Relaxed structures: CaHgGeSe3

In CaHgGeSe3, every Hg atom was replaced by Mg, Cu, Zn or Cd. Each began in the structure of CaHgGeSe3, and the atoms and the lattice relaxed within its symmetry.

CaMgGeSe3 (P-6), unstable to distortion according to a learned potential, relaxed in r2SCAN:
{"group": "P-6", "cell": {"a": 6.915, "c": 3.678}, "sites": [["Ca", "1b", 0, 0, 0.5], ["Ge", "1e", "2/3", "1/3", 0], ["Mg", "1d", "1/3", "2/3", 0.5], ["Se", "3j", 0.051, 0.6964, 0]]}

CaCuGeSe3 (P-6), unstable to distortion according to a learned potential, relaxed in r2SCAN:
{"group": "P-6", "cell": {"a": 6.618, "c": 3.714}, "sites": [["Ca", "1b", 0, 0, 0.5], ["Cu", "1d", "1/3", "2/3", 0.5], ["Ge", "1e", "2/3", "1/3", 0], ["Se", "3j", 0.0428, 0.672, 0]]}

CaZnGeSe3 (P-6), unstable to distortion according to a learned potential, relaxed in r2SCAN:
{"group": "P-6", "cell": {"a": 6.858, "c": 3.635}, "sites": [["Ca", "1b", 0, 0, 0.5], ["Ge", "1e", "2/3", "1/3", 0], ["Se", "3j", 0.0558, 0.6921, 0], ["Zn", "1d", "1/3", "2/3", 0.5]]}

CaCdGeSe3 (P-6), unstable to distortion according to a learned potential, relaxed in r2SCAN:
{"group": "P-6", "cell": {"a": 6.985, "c": 3.756}, "sites": [["Ca", "1b", 0, 0, 0.5], ["Cd", "1d", "1/3", "2/3", 0.5], ["Ge", "1e", "2/3", "1/3", 0], ["Se", "3j", 0.0407, 0.6942, 0]]}
